Relaxed structures: Pnnm OsAs2(101) on F-43m AlSb(100)

1 cell of OsAs2(101) on 2 of AlSb(100), with [10-1] along [001]; the film is strained by −0.5% and −0.6% in the plane and +0.2% along its normal. The learned potential PET-MAD placed the film on the substrate, for up to three pairs of terminations. DFT then relaxed up to 6 Å on each side of the interface, with the rest of the substrate held and the rest of the film rigid, and the same atoms of each slab alone.

The interface (16 Al, 36 As, 18 Os and 16 Sb atoms), relaxed in r2SCAN+rVV10:
86
Lattice="4.3594 4.3594 0 -4.3594 4.3594 0 0 0 60.48" pbc="T T F"
Sb -1.899 4.371 7.31
Sb 1.915 4.372 7.304
Al 0.007 0.039 8.043
Al -2.176 2.189 8.891
Al -2.163 6.553 8.89
Sb 0.01 2.143 10.482
Sb 0.01 6.577 10.488
Al 0 0 12.02
Al 0 4.359 12.02
Sb -2.18 4.359 13.562
Sb 2.18 4.359 13.562
Al -2.18 2.18 15.103
Al 2.18 2.18 15.103
Sb 0 2.18 16.644
Sb 0 6.539 16.644
Al 0 0 18.186
Al 0 4.359 18.186
Sb -2.18 4.359 19.727
Sb 2.18 4.359 19.727
Al -2.18 2.18 21.268
Al 2.18 2.18 21.268
Sb 0 2.18 22.809
Sb 0 6.539 22.809
Al 0 0 24.351
Al 0 4.359 24.351
Sb -2.167 4.345 25.883
Sb 2.168 4.268 25.902
Al 2.216 6.486 27.379
Al -2.141 6.474 27.541
Sb 0.12 7.243 28.93
Sb -0.026 2.308 28.956
Al -0.589 4.776 29.435
As -2.291 5.013 31.082
As 3.291 3.944 31.255
Os -0.042 1.732 31.597
Os -0.055 6.144 31.586
As 0.914 3.927 31.925
As -2.218 2.737 31.952
As -1.191 6.089 33.728
As -0.019 0.579 33.782
Os 1.008 2.787 34.178
Os 1.013 7.131 34.209
As -1.16 3.802 34.634
As 2.033 4.974 34.649
As 1.017 1.627 36.384
As -0.145 7.159 36.385
Os -2.309 3.825 36.838
Os 2.05 3.825 36.84
As -1.283 1.665 37.293
As -0.114 4.862 37.291
As 2.057 2.666 39.031
As -3.466 3.838 39.032
Os -1.269 4.864 39.485
Os 3.089 4.864 39.487
As -0.243 2.704 39.94
As 0.925 5.901 39.938
As 3.096 3.705 41.678
As -2.426 4.878 41.679
Os -0.231 1.544 42.134
Os -0.23 5.903 42.132
As -2.395 2.581 42.585
As 0.796 3.744 42.587
As -0.224 0.385 44.325
As -1.387 5.917 44.326
Os 0.808 2.583 44.781
Os 0.809 6.942 44.779
As -1.356 3.62 45.232
As 1.835 4.783 45.234
As 0.815 1.425 46.972
As -0.348 6.956 46.973
Os -2.511 3.622 47.426
Os 1.847 3.622 47.428
As -0.317 4.66 47.879
As 2.874 5.822 47.881
As 1.899 2.498 49.64
As -3.641 3.678 49.64
Os -1.46 4.691 50.058
Os 2.915 4.678 50.062
As -0.418 2.527 50.502
As 0.746 5.722 50.5
As 2.998 3.591 52.497
As -2.55 4.78 52.501
Os -0.413 1.48 52.619
Os -0.298 5.726 52.615
As 0.611 3.586 53.125
As 1.805 6.751 53.121

The strained slab of Pnnm OsAs2(101) alone (36 As and 18 Os atoms), relaxed in r2SCAN+rVV10:
54
Lattice="4.3594 4.3594 0 -4.3594 4.3594 0 0 0 35.84" pbc="T T F"
As 3.311 3.851 6.932
As -2.234 5.037 6.931
Os -0.007 1.593 7.437
Os -0.133 6.079 7.437
As -2.236 2.642 7.649
As 0.916 3.85 7.65
As 0.015 0.558 9.563
As -1.168 6.102 9.563
Os 1.036 2.788 9.985
Os 1.062 7.122 9.984
As -1.13 3.788 10.422
As 2.062 4.955 10.424
As 1.054 1.613 12.173
As -0.109 7.145 12.174
Os -2.272 3.811 12.627
Os 2.086 3.811 12.629
As -1.246 1.651 13.083
As -0.078 4.848 13.08
As 2.093 2.653 14.82
As -3.429 3.825 14.821
Os -1.233 4.851 15.274
Os 3.125 4.85 15.276
As -0.207 2.691 15.73
As 0.961 5.888 15.727
As 3.132 3.692 17.467
As -2.39 4.864 17.468
Os -0.195 1.53 17.923
Os -0.194 5.89 17.921
As -2.359 2.568 18.374
As 0.832 3.73 18.377
As -0.188 0.372 20.114
As -1.351 5.903 20.115
Os 0.844 2.569 20.571
Os 0.846 6.929 20.568
As -1.32 3.607 21.021
As 1.871 4.769 21.024
As 0.851 1.411 22.762
As -0.312 6.943 22.762
Os -2.475 3.609 23.215
Os 1.884 3.609 23.218
As -1.449 1.449 23.671
As -0.28 4.646 23.668
As 1.935 2.484 25.429
As -3.605 3.665 25.43
Os -1.423 4.678 25.848
Os 2.952 4.665 25.852
As -0.382 2.514 26.291
As 0.783 5.708 26.289
As 3.034 3.577 28.287
As -2.513 4.767 28.291
Os -0.377 1.467 28.409
Os -0.262 5.713 28.405
As 0.647 3.572 28.914
As 1.841 6.737 28.911

The interface (16 Al, 36 As, 18 Os and 16 Sb atoms), relaxed in r2SCAN+rVV10:
86
Lattice="4.3594 4.3594 0 -4.3594 4.3594 0 0 0 60.48" pbc="T T F"
Sb 2.084 4.363 6.504
Al 2.192 2.814 8.518
Al 2.196 5.917 8.512
Sb 0.013 2.181 9.913
Sb 0.017 6.556 9.907
Al -4.339 4.366 11.47
Al -0.022 4.369 11.458
Sb -2.18 4.359 12.998
Sb 2.18 4.359 12.998
Al -2.18 2.18 14.539
Al 2.18 2.18 14.539
Sb 0 2.18 16.08
Sb 0 6.539 16.08
Al 0 0 17.622
Al 0 4.359 17.622
Sb -2.18 4.359 19.163
Sb 2.18 4.359 19.163
Al -2.18 2.18 20.704
Al 2.18 2.18 20.704
Sb 0 2.18 22.246
Sb 0 6.539 22.246
Al 0 0 23.787
Al 0 4.359 23.787
Sb -2.18 4.359 25.328
Sb 2.18 4.359 25.328
Al -2.156 2.215 26.851
Al -2.194 6.497 26.882
Sb -0.024 2.15 28.45
Sb 0.03 6.535 28.385
Al 3.639 4.289 29.949
Al 0.593 4.396 29.961
Sb -2.202 4.067 30.422
As 2.078 3.446 31.838
As -1.212 2.221 32.03
Os -0.061 0.085 32.39
Os -0.131 4.436 32.419
As 0.86 6.595 32.825
As -2.268 5.496 32.853
As -0.097 3.296 34.594
As 3.108 4.453 34.574
Os 0.943 1.139 35.041
Os 0.931 5.48 35.064
As -2.398 3.314 35.493
As -1.215 6.521 35.512
As -0.212 1.143 37.24
As 0.951 4.33 37.239
Os 1.984 2.168 37.693
Os 1.983 6.528 37.695
As -1.349 4.368 38.148
As -0.181 7.565 38.146
As 0.827 2.182 39.887
As 1.99 5.369 39.886
Os -1.337 3.208 40.342
Os 3.024 3.208 40.34
As -3.501 4.245 40.793
As -0.31 5.407 40.795
As -1.33 2.049 42.533
As 1.867 3.221 42.534
Os -0.298 4.247 42.989
Os 4.063 4.247 42.987
As -2.462 5.284 43.44
As 0.729 6.447 43.443
As -0.291 3.088 45.18
As 2.906 4.261 45.181
Os 0.743 0.927 45.634
Os 0.741 5.286 45.636
As -2.591 3.127 46.09
As -1.422 6.324 46.087
As -0.414 0.941 47.828
As 0.748 4.128 47.827
Os 1.782 1.966 48.281
Os 1.781 6.325 48.283
As -1.552 4.166 48.737
As -0.383 7.363 48.734
As 0.652 2.022 50.496
As 1.832 5.201 50.495
Os -1.511 3.022 50.918
Os 2.833 3.035 50.914
As -3.68 4.065 51.355
As -0.485 5.23 51.357
As -1.428 1.935 53.353
As 1.743 3.124 53.357
Os 3.995 4.07 53.47
Os -0.48 4.184 53.474
As -2.621 5.095 53.976
As 0.544 6.289 53.98
